Relaxed crystal structures

MgZr3O (Cmcm), relaxed in PBEsol:
{"group": "Cmcm", "cell": {"a": 3.292, "b": 11.747, "c": 9.336}, "sites": [["Mg", "4c", 0, 0.252, 0.25], ["Zr", "4c", 0, 0.9776, 0.25], ["Zr", "8f", 0, 0.3763, 0.5238], ["O", "4a", 0, 0, 0]]}
